Relaxed structures from a DFT study of an As vacancy near the interface of Al2O3 on cation-terminated In0.5Ga0.5As(001)

They can include metastable forms and reference structures, such as a clean host or a free molecule. Learned potentials proposed many of the starting structures, and made any amorphous part.

A periodic cell (Al58As47Ga28H2In28O98, charge -1), relaxed in HSE06:
261
Lattice="11.849 0 0 0 11.7451 0 0.4268 0.5867 31.418" pbc="T T T"
In 0.498 0.132 0.129
Ga 9.06 3.16 0.095
In 6.49 5.694 0.061
O 7.891 10.652 0.124
Ga 2.641 3.321 0.301
In 11.397 6.653 0.292
In 6.151 0.101 0.478
Ga 2.935 9.2 0.873
Ga 8.963 9.328 0.868
As 4.387 4.746 1.537
As 7.649 1.845 1.697
As 10.243 4.739 1.66
As 1.533 7.515 1.832
As 7.493 7.571 1.78
As 1.636 1.712 1.917
As 10.53 10.833 1.934
As 4.439 10.674 2.027
In 5.926 3.296 3.132
In 11.8 3.232 3.23
Ga 3.095 6.11 3.178
Ga 8.873 6.147 3.211
Ga 9.014 0.419 3.331
In 0.086 9.164 3.339
Ga 3.035 0.384 3.446
In 6.022 9.091 3.399
As 1.694 4.651 4.625
As 7.531 4.726 4.652
As 4.316 7.642 4.713
As 10.307 7.607 4.675
As 4.538 1.774 4.783
As 1.669 10.591 4.828
As 7.595 10.69 4.819
As 10.162 1.943 4.894
Ga 3.093 3.243 6.131
In 0.135 6.163 6.101
In 5.938 6.161 6.131
Ga 8.926 9.065 6.143
In 11.882 0.408 6.172
Ga 3.02 9.091 6.243
Ga 8.689 3.392 6.438
In 6.131 0.467 6.556
As 1.744 1.745 7.624
As 4.54 4.552 7.637
As 10.411 4.746 7.612
As 1.73 7.535 7.648
As 7.608 7.571 7.622
As 4.421 10.525 7.645
As 10.373 10.506 7.595
In 6.626 2.854 8.252
In 11.969 3.209 9.036
Ga 3.139 0.288 9.13
Ga 3.136 6.025 9.085
Ga 9.012 6.106 9.105
In 0.129 9.014 9.099
In 5.992 9.018 9.067
Ga 9.222 11.639 9.398
As 4.634 1.872 10.316
As 7.592 4.48 10.347
As 10.385 1.703 10.549
As 1.701 10.532 10.536
As 1.701 4.644 10.561
As 4.455 7.512 10.568
As 10.368 7.566 10.585
As 7.559 10.422 10.657
In 5.995 0.367 11.947
Ga 3.152 3.134 11.88
In 6.089 5.97 11.94
Ga 8.964 3.206 11.96
Ga 3.036 9.004 11.953
In 11.978 6.104 12.062
Ga 8.983 8.95 12.077
In 11.977 11.947 12.068
As 4.433 10.491 13.321
As 1.717 1.788 13.43
As 7.641 1.767 13.465
As 4.437 4.598 13.45
As 10.378 4.597 13.504
As 7.637 7.457 13.531
As 1.69 7.614 13.54
As 10.331 10.453 13.495
Ga 3.096 11.975 14.731
In 6.015 9.084 14.829
Ga 3.091 6.082 14.897
Ga 8.998 12.003 14.875
In 5.993 3.161 14.976
In 11.969 3.178 15.041
Ga 9.039 6.009 15.042
In 11.838 8.97 15.05
As 1.62 10.684 16.213
As 4.517 1.453 16.325
As 7.465 10.712 16.279
As 4.519 7.543 16.353
As 10.383 1.575 16.462
As 7.648 4.512 16.519
As 1.785 4.678 16.456
As 10.403 7.406 16.654
Ga 2.918 9.03 17.403
Ga 8.775 9.078 17.483
Ga 3.085 2.894 17.625
In 6.427 6.426 17.781
In 0.426 0.498 17.991
Ga 8.878 2.797 17.985
O 1.546 7.981 18.155
In 6.098 0.371 18.254
In 0.517 6.168 18.265
O 7.398 8.136 18.385
O 1.631 2.119 18.587
O 7.85 1.475 18.917
O 4.342 3.33 18.948
H 9.655 3.669 19.014
O 2.852 9.995 19.085
O 8.778 10.139 19.102
O 3.387 6.019 19.518
O 4.369 0.696 19.602
Al 1.383 8.968 19.586
Al 7.247 9.283 19.739
O 5.758 10.246 19.662
O 0.737 4.626 19.751
Al 4.592 4.835 19.791
O 6.08 5.829 19.78
O 11.545 9.348 19.846
O 11.663 11.774 19.917
Al 1.18 2.962 20.069
Al 10.215 10.634 20.113
Al 4.07 10.784 20.137
O 11.82 6.968 20.464
Al 4.407 2.246 20.574
Al 8.038 1.479 20.738
O 11.502 2.502 20.832
O 6.305 2.217 20.893
Al 3.124 6.813 20.999
O 2.298 8.322 20.954
O 9.6 0.487 21.099
O 2.626 2.939 21.091
Al 0.483 5.52 21.233
O 7.224 8.205 21.184
Al 6.224 6.711 21.347
Al 11.044 8.343 21.334
O 4.781 4.027 21.378
O 9.621 9.529 21.393
O 8.603 3.097 21.49
Al 11.46 0.832 21.599
O 3.218 10.633 21.792
Al 10.328 3.285 21.947
Al 6.742 3.692 21.902
O 7.379 11.945 21.922
O 2.145 5.663 21.986
O 4.581 6.935 21.979
O 4.341 1.204 22.174
O 10.988 4.915 22.224
O 6.965 5.443 22.346
O 1.274 0.934 22.385
Al 3.097 4.09 22.438
O 9.928 7.393 22.468
Al 8.526 8.553 22.483
O 0.37 9.049 22.526
Al 2.185 9.262 22.464
Al 6.02 1.099 22.612
Al 9.018 11.502 22.794
Al 2.901 12.123 22.817
O 10.903 11.439 22.991
O 11.036 2.351 23.275
O 6.565 2.701 23.349
Al 10.314 6.032 23.485
O 1.635 3.756 23.613
O 2.909 8.113 23.626
O 8.583 9.967 23.646
O 4.182 4.775 23.695
Al 1.053 2.072 23.786
Al 3.828 6.575 23.799
O 7.627 7.696 23.825
Al 11.835 10.231 23.806
O 8.89 1.16 23.948
Al 7.32 5.992 24.031
O 1.817 10.338 24.057
O 8.982 5.187 24.243
O 6.217 0.472 24.379
O 2.823 1.298 24.359
O 11.773 6.366 24.448
Al 7.385 1.78 24.581
Al 1.207 5.116 24.731
O 5.286 6.831 24.745
Al 10.332 1.714 24.928
Al 2.42 8.985 25.088
Al 8.195 8.96 25.085
O 12.112 1.471 25.24
O 6.817 4.816 25.243
O 2.648 5.957 25.247
O 11.048 9.582 25.235
Al 5.052 4.708 25.253
O 6.374 9.571 25.392
O 9.492 7.591 25.555
Al 8.554 4.17 25.734
Al 11.417 7.787 25.707
O 10.261 3.392 25.817
Al 3.715 1.503 25.889
Al 5.412 8.186 25.896
Al 6.112 11.256 25.873
O 7.871 2.539 26.029
O 4.628 3.079 25.973
O 1.261 8.334 26.208
O 3.741 8.781 26.212
O 9.77 0.534 26.297
O 1.053 4.329 26.318
O 4.61 11.856 26.542
O 8.611 9.734 26.673
Al 10.306 10.538 26.695
Al 0.764 1.077 26.845
O 4.531 5.404 26.913
Al 2.628 5.138 27.027
O 2.415 1.522 27.127
Al 11.446 3.692 27.116
O 11.147 6.6 27.066
Al 9.382 6.695 27.067
O 6.574 7.508 27.091
O 12.118 11.206 27.072
O 6.978 12.085 27.224
O 8.707 5.098 27.263
Al 8.478 1.34 27.392
Al 2.616 8.128 27.6
Al 4.852 3.709 27.745
O 11.572 2.088 27.884
O 1.925 6.489 27.984
Al 7.637 8.891 28.025
Al 5.594 6.382 28.144
O 3.107 3.847 28.219
O 10.834 9.491 28.209
O 4.171 7.603 28.415
O 6.059 9.746 28.427
Al 5.436 12.157 28.366
O 4.918 2.137 28.474
O 8.671 2.733 28.52
O 6.237 4.676 28.494
Al 12.117 6.243 28.465
O 8.867 7.521 28.469
Al 0.39 10.429 28.618
Al 7.972 4.289 28.741
O 11.769 4.527 28.7
O 1.984 9.558 28.691
Al 3.09 1.989 28.771
O 9.274 12.138 28.856
O 3.728 11.937 29.142
Al 10.673 1.372 29.274
Al 5.204 8.61 29.43
Al 9.99 8.528 29.464
O 8.45 9.579 29.487
O 11.444 7.234 29.689
O 6.182 7.16 29.763
Al 3.041 10.515 29.772
Al 8.092 11.231 29.79
O 11.81 11.759 29.754
O 6.525 12.071 29.846
O 1.711 2.144 29.919
Al 0.641 3.558 30.042
O 8.298 4.804 30.454
O 10.886 2.698 30.559
O 4.192 9.419 30.587
H 4.084 3.197 30.752
O 1.492 4.661 31.085
O 10.429 8.847 31.189
O 2.17 10.821 31.263

A periodic cell (Al58As47Ga28H2In28O98, charge -3), relaxed in HSE06:
261
Lattice="11.849 0 0 0 11.7451 0 0.4268 0.5867 31.418" pbc="T T T"
Ga 9.043 3.172 0.113
In 6.479 5.705 0.076
O 7.877 10.646 0.134
In 0.464 0.121 0.154
Ga 2.647 3.349 0.295
In 11.373 6.659 0.308
In 6.13 0.088 0.502
Ga 2.914 9.204 0.884
Ga 8.945 9.318 0.89
As 4.371 4.772 1.536
As 7.629 1.849 1.694
As 10.217 4.752 1.674
As 1.515 7.519 1.839
As 7.47 7.566 1.788
As 1.613 1.734 1.872
As 10.52 10.813 1.94
As 4.413 10.666 2.049
In 5.909 3.312 3.144
In 11.815 3.253 3.225
Ga 3.077 6.122 3.215
Ga 8.997 0.407 3.325
Ga 8.844 6.16 3.256
Ga 2.967 0.398 3.428
In 5.998 9.066 3.43
In 0.071 9.155 3.377
As 1.668 4.676 4.647
As 4.419 1.833 4.725
As 7.498 4.735 4.683
As 10.273 7.629 4.711
As 10.214 1.913 4.836
As 4.317 7.613 4.763
As 1.653 10.599 4.843
As 7.573 10.681 4.787
In 0.116 6.191 6.138
In 11.839 0.359 6.24
Ga 3.081 3.31 6.209
Ga 8.928 9.128 6.207
Ga 8.763 3.344 6.333
In 5.883 6.087 6.259
Ga 3.014 9.1 6.272
In 6.021 0.513 6.388
As 1.72 1.744 7.635
As 10.41 4.718 7.605
As 7.596 7.578 7.633
As 4.437 10.544 7.639
As 1.67 7.603 7.675
As 10.242 10.62 7.71
As 4.563 4.452 7.792
In 7.304 2.206 8.248
Ga 3.12 6.032 9.009
Ga 3.147 0.303 9.139
In 11.945 3.184 9.093
Ga 8.986 6.068 9.102
In 6.026 9.068 9.107
In 11.887 9.096 9.096
Ga 8.864 0.33 9.303
As 4.676 1.879 10.292
As 7.584 4.377 10.282
As 1.72 4.65 10.55
As 4.461 7.498 10.534
As 1.716 10.512 10.537
As 10.364 7.54 10.577
As 10.474 1.665 10.663
As 7.625 10.428 10.682
Ga 3.174 3.11 11.846
In 6 0.323 11.915
Ga 9.024 3.211 11.927
In 6.122 5.931 11.861
Ga 3.059 8.978 11.931
In 11.988 6.09 12.042
Ga 8.977 8.926 12.062
In 0.194 11.932 12.107
As 4.441 10.468 13.329
As 7.661 1.755 13.434
As 4.463 4.592 13.421
As 1.776 1.774 13.462
As 10.396 4.599 13.52
As 7.647 7.413 13.522
As 1.703 7.598 13.535
As 10.347 10.427 13.491
Ga 3.132 11.952 14.745
In 6.033 9.05 14.801
Ga 9.003 11.989 14.843
In 6.019 3.144 14.931
Ga 3.115 6.065 14.867
In 11.984 3.154 15.015
Ga 9.046 5.991 15.037
In 11.846 8.953 15.033
As 1.629 10.668 16.217
As 4.546 1.454 16.328
As 7.478 10.687 16.268
As 1.809 4.654 16.434
As 4.527 7.53 16.351
As 10.387 1.562 16.454
As 7.654 4.49 16.52
As 10.409 7.394 16.657
Ga 2.921 9.013 17.401
Ga 8.783 9.064 17.48
Ga 3.097 2.883 17.614
In 6.436 6.412 17.763
In 0.43 0.494 17.973
Ga 8.89 2.792 17.97
In 6.114 0.366 18.224
In 0.519 6.141 18.206
O 1.559 7.953 18.17
O 7.408 8.117 18.393
O 1.642 2.112 18.593
O 7.86 1.471 18.922
O 4.344 3.323 18.959
H 9.666 3.645 19.021
O 2.848 9.98 19.095
O 8.778 10.128 19.113
O 3.4 6.015 19.527
O 4.376 0.686 19.614
Al 1.381 8.944 19.588
O 0.739 4.632 19.747
Al 7.244 9.273 19.731
O 5.752 10.221 19.675
Al 4.604 4.831 19.788
O 6.092 5.822 19.785
O 11.548 9.348 19.855
O 11.665 11.773 19.915
Al 1.185 2.967 20.06
Al 10.219 10.631 20.106
Al 4.071 10.774 20.131
O 11.834 6.986 20.495
Al 4.409 2.242 20.565
Al 8.044 1.481 20.73
O 11.513 2.504 20.839
O 6.309 2.217 20.898
Al 3.131 6.813 20.999
O 2.305 8.323 20.966
O 9.607 0.493 21.102
O 2.627 2.942 21.094
Al 0.491 5.526 21.226
O 7.233 8.204 21.188
Al 6.229 6.711 21.342
Al 11.05 8.352 21.346
O 4.787 4.028 21.383
O 9.632 9.545 21.411
O 8.607 3.1 21.494
Al 11.467 0.825 21.581
O 3.221 10.639 21.801
Al 10.334 3.285 21.945
Al 6.744 3.695 21.899
O 7.386 11.948 21.922
O 2.153 5.665 21.991
O 4.587 6.94 21.984
O 4.343 1.218 22.18
O 10.993 4.918 22.219
O 6.97 5.446 22.349
O 1.274 0.936 22.386
Al 3.103 4.091 22.436
O 9.925 7.401 22.476
Al 8.527 8.56 22.485
O 0.374 9.059 22.538
Al 2.189 9.27 22.467
Al 6.026 1.107 22.601
Al 9.026 11.501 22.786
Al 2.905 12.135 22.813
O 10.91 11.449 22.995
O 11.036 2.372 23.289
O 6.571 2.706 23.348
Al 10.319 6.032 23.478
O 1.638 3.758 23.614
O 2.912 8.12 23.632
O 4.183 4.78 23.696
O 8.579 9.972 23.65
Al 1.047 2.076 23.784
Al 3.826 6.58 23.795
O 7.625 7.701 23.829
Al 11.839 10.242 23.814
O 8.896 1.158 23.946
Al 7.329 5.995 24.029
O 1.818 10.345 24.069
O 8.988 5.191 24.244
O 6.22 0.474 24.373
O 2.822 1.306 24.357
O 11.771 6.369 24.449
Al 7.391 1.778 24.573
Al 1.206 5.117 24.728
O 5.277 6.838 24.748
Al 10.331 1.72 24.93
Al 2.417 8.989 25.092
Al 8.19 8.964 25.087
O 12.111 1.468 25.239
O 6.819 4.825 25.242
O 2.643 5.962 25.244
O 11.044 9.587 25.236
Al 5.053 4.721 25.254
O 6.365 9.576 25.388
O 9.489 7.598 25.56
Al 8.553 4.174 25.738
Al 11.412 7.791 25.71
O 10.26 3.398 25.821
Al 3.713 1.512 25.887
Al 5.405 8.192 25.899
Al 6.108 11.262 25.869
O 7.872 2.541 26.018
O 4.63 3.088 25.967
O 1.256 8.337 26.208
O 3.735 8.787 26.217
O 9.765 0.537 26.299
O 1.049 4.333 26.315
O 4.604 11.86 26.531
O 8.602 9.742 26.67
Al 10.3 10.542 26.697
Al 0.762 1.079 26.847
O 4.528 5.415 26.91
Al 2.624 5.145 27.024
O 2.412 1.529 27.122
Al 11.445 3.695 27.119
O 11.144 6.605 27.069
Al 9.38 6.702 27.073
O 6.571 7.514 27.088
O 12.118 11.207 27.07
O 6.973 12.091 27.22
O 8.702 5.107 27.263
Al 8.472 1.345 27.394
Al 2.61 8.133 27.606
Al 4.849 3.715 27.742
O 11.56 2.087 27.876
O 1.918 6.494 27.981
Al 7.627 8.902 28.026
Al 5.591 6.391 28.149
O 3.105 3.854 28.206
O 10.827 9.496 28.205
O 4.164 7.606 28.416
O 6.042 9.749 28.415
Al 5.433 12.158 28.371
O 4.913 2.139 28.462
O 8.644 2.743 28.504
O 6.229 4.684 28.488
Al 12.111 6.246 28.476
O 8.859 7.533 28.468
Al 12.235 10.43 28.618
Al 7.964 4.299 28.746
O 11.763 4.529 28.698
O 1.981 9.562 28.688
Al 3.083 1.998 28.773
O 9.269 12.155 28.864
O 3.723 11.94 29.134
Al 10.68 1.374 29.281
Al 5.196 8.616 29.433
Al 9.981 8.538 29.467
O 8.442 9.597 29.474
O 11.438 7.246 29.689
O 11.806 11.757 29.748
O 6.182 7.172 29.756
Al 3.035 10.523 29.778
Al 8.091 11.245 29.806
O 6.518 12.072 29.849
O 1.694 2.148 29.894
Al 0.634 3.56 30.051
O 8.294 4.813 30.447
O 10.877 2.703 30.552
O 4.183 9.425 30.585
H 4.065 3.224 30.715
O 1.494 4.683 31.058
O 10.407 8.853 31.185
O 2.157 10.826 31.257

A periodic cell (Al58As47Ga28H2In28O98, net moment 1 μB), relaxed in HSE06:
261
Lattice="11.849 0 0 0 11.7451 0 0.4268 0.5867 31.418" pbc="T T T"
In 0.51 0.133 0.107
Ga 9.067 3.155 0.079
In 6.498 5.694 0.053
O 7.885 10.635 0.125
Ga 2.652 3.325 0.268
In 11.405 6.645 0.283
In 6.151 0.092 0.468
Ga 2.941 9.195 0.866
Ga 8.963 9.314 0.857
As 4.388 4.758 1.53
As 7.654 1.838 1.682
As 10.244 4.738 1.657
As 1.539 7.51 1.83
As 7.5 7.563 1.802
As 1.677 1.704 1.891
As 10.541 10.816 1.914
As 4.448 10.666 2.027
In 5.927 3.293 3.091
In 11.855 3.249 3.163
Ga 3.106 6.122 3.181
Ga 8.888 6.138 3.226
Ga 9.024 0.406 3.284
In 0.092 9.156 3.33
Ga 3.045 0.372 3.438
In 6.032 9.101 3.409
As 1.685 4.67 4.622
As 7.51 4.705 4.658
As 4.338 7.641 4.727
As 10.3 7.621 4.684
As 4.519 1.817 4.763
As 10.25 1.901 4.803
As 1.684 10.581 4.819
As 7.611 10.728 4.825
Ga 3.067 3.263 6.128
In 0.11 6.161 6.106
In 11.91 0.387 6.17
In 5.952 6.161 6.152
Ga 3.05 9.113 6.242
Ga 8.928 9.087 6.153
Ga 8.8 3.321 6.266
In 6.142 0.572 6.488
As 1.741 1.752 7.626
As 4.484 4.6 7.637
As 10.369 4.702 7.609
As 1.718 7.562 7.637
As 7.604 7.591 7.623
As 10.371 10.525 7.602
As 4.469 10.582 7.632
In 6.297 2.813 8.546
In 11.96 3.199 9.046
Ga 3.1 0.257 9.114
Ga 3.098 6.066 9.091
Ga 8.987 6.103 9.084
In 5.992 9.039 9.073
In 11.957 9.012 9.103
Ga 9.247 11.65 9.42
As 7.582 4.482 10.349
As 4.547 1.786 10.419
As 1.685 10.521 10.541
As 10.393 1.707 10.572
As 1.681 4.662 10.554
As 4.446 7.53 10.561
As 10.353 7.547 10.575
As 7.571 10.429 10.655
Ga 3.111 3.18 11.918
In 6.074 5.987 11.941
In 6.021 0.328 12.006
Ga 8.957 3.2 11.971
Ga 3.028 9.003 11.964
In 11.963 6.108 12.077
Ga 8.984 8.943 12.079
In 11.98 11.945 12.089
As 4.421 10.48 13.341
As 1.711 1.792 13.444
As 7.639 1.774 13.483
As 4.439 4.61 13.458
As 10.365 4.597 13.507
As 7.631 7.457 13.528
As 1.681 7.615 13.544
As 10.331 10.445 13.496
Ga 3.096 11.982 14.748
In 6.011 9.077 14.846
Ga 3.081 6.087 14.911
Ga 9 11.996 14.884
In 5.985 3.166 14.996
In 11.955 3.183 15.057
Ga 9.033 6.013 15.05
In 11.833 8.969 15.065
As 1.618 10.687 16.215
As 4.517 1.454 16.334
As 7.461 10.713 16.28
As 4.516 7.538 16.362
As 10.383 1.568 16.466
As 7.647 4.516 16.524
As 1.777 4.681 16.462
As 10.399 7.405 16.659
Ga 2.918 9.033 17.408
Ga 8.773 9.08 17.488
Ga 3.082 2.895 17.633
In 6.428 6.426 17.793
In 0.428 0.494 18.003
Ga 8.878 2.791 17.99
O 1.541 7.988 18.152
In 6.098 0.369 18.272
In 0.522 6.172 18.286
O 7.393 8.141 18.384
O 1.628 2.121 18.587
O 7.851 1.472 18.918
O 4.342 3.331 18.946
H 9.659 3.671 19.007
O 2.852 9.998 19.084
O 8.777 10.143 19.1
O 3.383 6.019 19.516
O 4.365 0.697 19.599
Al 1.382 8.971 19.588
Al 7.248 9.285 19.745
O 5.761 10.254 19.659
O 0.739 4.623 19.754
Al 4.588 4.835 19.794
O 6.077 5.828 19.782
O 11.542 9.346 19.843
O 11.664 11.773 19.922
Al 1.179 2.958 20.074
Al 10.214 10.634 20.117
Al 4.069 10.786 20.141
O 11.821 6.963 20.458
Al 4.407 2.245 20.578
Al 8.038 1.477 20.744
O 11.498 2.501 20.829
O 6.305 2.214 20.892
Al 3.123 6.811 20.999
O 2.297 8.321 20.951
O 9.599 0.484 21.101
O 2.627 2.937 21.091
Al 0.484 5.517 21.238
O 7.222 8.205 21.184
Al 11.042 8.341 21.332
O 4.781 4.024 21.378
Al 6.224 6.71 21.351
O 9.618 9.525 21.389
O 8.603 3.096 21.49
Al 11.457 0.835 21.608
O 3.218 10.629 21.791
Al 10.327 3.284 21.947
Al 6.742 3.689 21.903
O 7.378 11.942 21.925
O 2.145 5.661 21.986
O 4.58 6.932 21.979
O 4.341 1.198 22.173
O 10.989 4.913 22.226
O 6.965 5.44 22.346
O 1.275 0.931 22.385
Al 3.096 4.087 22.44
O 9.928 7.39 22.465
Al 8.527 8.55 22.483
O 0.369 9.046 22.523
Al 2.185 9.258 22.464
Al 6.019 1.095 22.617
Al 9.017 11.5 22.798
Al 2.901 12.117 22.818
O 10.901 11.435 22.994
O 11.037 2.341 23.269
O 6.565 2.697 23.349
Al 10.314 6.032 23.486
O 1.635 3.753 23.612
O 2.91 8.109 23.626
O 8.584 9.963 23.647
O 4.183 4.771 23.694
Al 1.057 2.069 23.786
Al 3.829 6.572 23.799
O 7.628 7.693 23.825
Al 11.835 10.227 23.805
O 8.888 1.159 23.952
Al 7.322 5.988 24.03
O 1.819 10.335 24.055
O 8.985 5.183 24.242
O 6.215 0.471 24.383
O 2.825 1.294 24.359
O 11.776 6.366 24.446
Al 7.383 1.78 24.586
Al 1.209 5.114 24.73
O 5.288 6.825 24.745
Al 10.334 1.71 24.926
Al 2.423 8.983 25.087
Al 8.199 8.956 25.085
O 12.114 1.472 25.239
O 6.82 4.811 25.243
O 2.651 5.953 25.248
O 11.051 9.578 25.235
Al 5.055 4.705 25.251
O 6.378 9.567 25.394
O 9.494 7.587 25.552
Al 8.555 4.166 25.731
Al 11.421 7.785 25.704
O 10.262 3.386 25.814
Al 3.719 1.499 25.886
Al 5.415 8.181 25.893
Al 6.115 11.252 25.874
O 7.87 2.537 26.037
O 4.631 3.075 25.973
O 1.265 8.332 26.209
O 3.745 8.777 26.212
O 9.774 0.532 26.3
O 1.054 4.328 26.318
O 4.614 11.854 26.547
O 8.615 9.728 26.675
Al 10.309 10.534 26.693
Al 0.767 1.074 26.842
O 4.535 5.4 26.914
Al 2.632 5.134 27.023
O 2.418 1.517 27.126
Al 11.447 3.689 27.111
O 11.15 6.598 27.062
Al 9.386 6.689 27.062
O 6.576 7.506 27.093
O 12.12 11.204 27.07
O 6.982 12.081 27.228
O 8.713 5.091 27.261
Al 8.48 1.336 27.391
Al 2.621 8.123 27.597
Al 4.857 3.706 27.743
O 11.58 2.089 27.888
O 1.932 6.484 27.984
Al 7.642 8.884 28.023
Al 5.597 6.377 28.141
O 3.108 3.843 28.218
O 10.839 9.488 28.212
O 4.175 7.6 28.418
O 6.069 9.745 28.434
Al 5.437 12.156 28.361
O 4.923 2.136 28.478
O 8.691 2.728 28.529
O 6.243 4.672 28.495
Al 12.123 6.24 28.457
O 8.872 7.512 28.467
Al 0.394 10.427 28.614
Al 7.979 4.284 28.735
O 11.77 4.526 28.698
O 1.988 9.555 28.691
Al 3.095 1.986 28.764
O 9.272 12.13 28.858
O 3.731 11.936 29.144
Al 10.665 1.374 29.266
Al 5.21 8.607 29.428
Al 9.996 8.519 29.458
O 8.456 9.566 29.492
O 11.454 7.228 29.686
O 11.812 11.762 29.75
O 6.187 7.157 29.765
Al 3.047 10.51 29.768
Al 8.09 11.218 29.784
O 6.526 12.067 29.846
O 1.726 2.148 29.928
Al 0.645 3.557 30.032
O 8.301 4.803 30.456
O 10.892 2.696 30.561
O 4.199 9.417 30.589
H 4.119 3.236 30.727
O 1.489 4.657 31.09
O 10.426 8.826 31.19
O 2.177 10.816 31.262
